Relaxed point defects in Ba4As2Se (I-42d)

Each is one defect in a periodic cell, named by the atoms that it adds and removes. Nearby atoms may have rearranged, and its site needn't be the most stable one. Unless it was free, the lattice is the bulk crystal's, which may come from another functional.

One Se vacancy (As24Ba48Se11), relaxed in r2SCANh:
83
Lattice="9.9868 0 0 9.9868 9.9868 0 0 0 29.8492" pbc="T T T"
Ba 6.8 0.689 0.612
Ba 13.173 9.297 0.612
As 3.703 2.495 1.242
As 16.271 7.492 1.242
Ba 6.81 4.294 1.875
Ba 13.164 5.693 1.875
Se 9.987 4.993 2.492
Ba 10.691 1.824 3.151
Ba 9.282 8.162 3.151
As 7.49 1.282 3.736
As 12.483 8.705 3.736
Ba 4.307 1.808 4.362
Ba 15.667 8.178 4.362
Se 4.993 4.993 4.977
Ba 8.173 4.302 5.605
Ba 11.8 5.685 5.605
As 11.274 2.498 6.244
As 8.699 7.489 6.244
Ba 8.175 0.691 6.859
Ba 11.798 9.296 6.859
Se 4.993 0 7.468
Ba 4.3 3.184 8.087
Ba 15.674 6.803 8.087
As 7.488 3.708 8.715
As 12.485 6.279 8.715
Ba 10.676 3.185 9.351
Ba 9.298 6.802 9.351
Se 0 0 9.962
Ba 6.802 0.691 10.572
Ba 13.172 9.296 10.572
As 3.709 2.497 11.2
As 16.265 7.49 11.2
Ba 6.801 4.301 11.827
Ba 13.173 5.686 11.827
Se 9.987 4.993 12.443
Ba 10.679 1.808 13.057
Ba 9.294 8.179 13.057
As 7.49 1.286 13.683
As 12.483 8.701 13.683
Ba 4.302 1.808 14.311
Ba 15.672 8.178 14.311
Se 4.993 4.993 14.925
Ba 8.178 4.302 15.539
Ba 11.795 5.685 15.539
As 11.273 2.497 16.167
As 8.701 7.49 16.167
Ba 8.179 0.692 16.793
Ba 11.794 9.294 16.793
Se 4.993 0 17.406
Ba 4.301 3.186 18.023
Ba 15.673 6.801 18.023
As 7.49 3.709 18.649
As 12.484 6.278 18.649
Ba 10.678 3.185 19.277
Ba 9.296 6.802 19.277
Se 0 0 19.887
Ba 6.802 0.689 20.499
Ba 13.172 9.298 20.499
As 3.708 2.499 21.134
As 16.266 7.488 21.134
Ba 6.803 4.3 21.762
Ba 13.171 5.687 21.762
Se 9.987 4.993 22.381
Ba 10.678 1.812 22.99
Ba 9.296 8.175 22.99
As 7.489 1.288 23.605
As 12.485 8.699 23.605
Ba 4.302 1.813 24.244
Ba 15.672 8.173 24.244
Se 4.993 4.993 24.872
Ba 8.178 4.307 25.487
Ba 11.795 5.68 25.487
As 11.268 2.497 26.113
As 8.705 7.49 26.113
Ba 8.162 0.704 26.698
Ba 11.811 9.282 26.698
Se 4.993 0 27.357
Ba 4.294 3.177 27.974
Ba 15.68 6.81 27.974
As 7.492 3.703 28.607
As 12.481 6.284 28.607
Ba 10.676 3.186 29.237
Ba 9.297 6.8 29.237
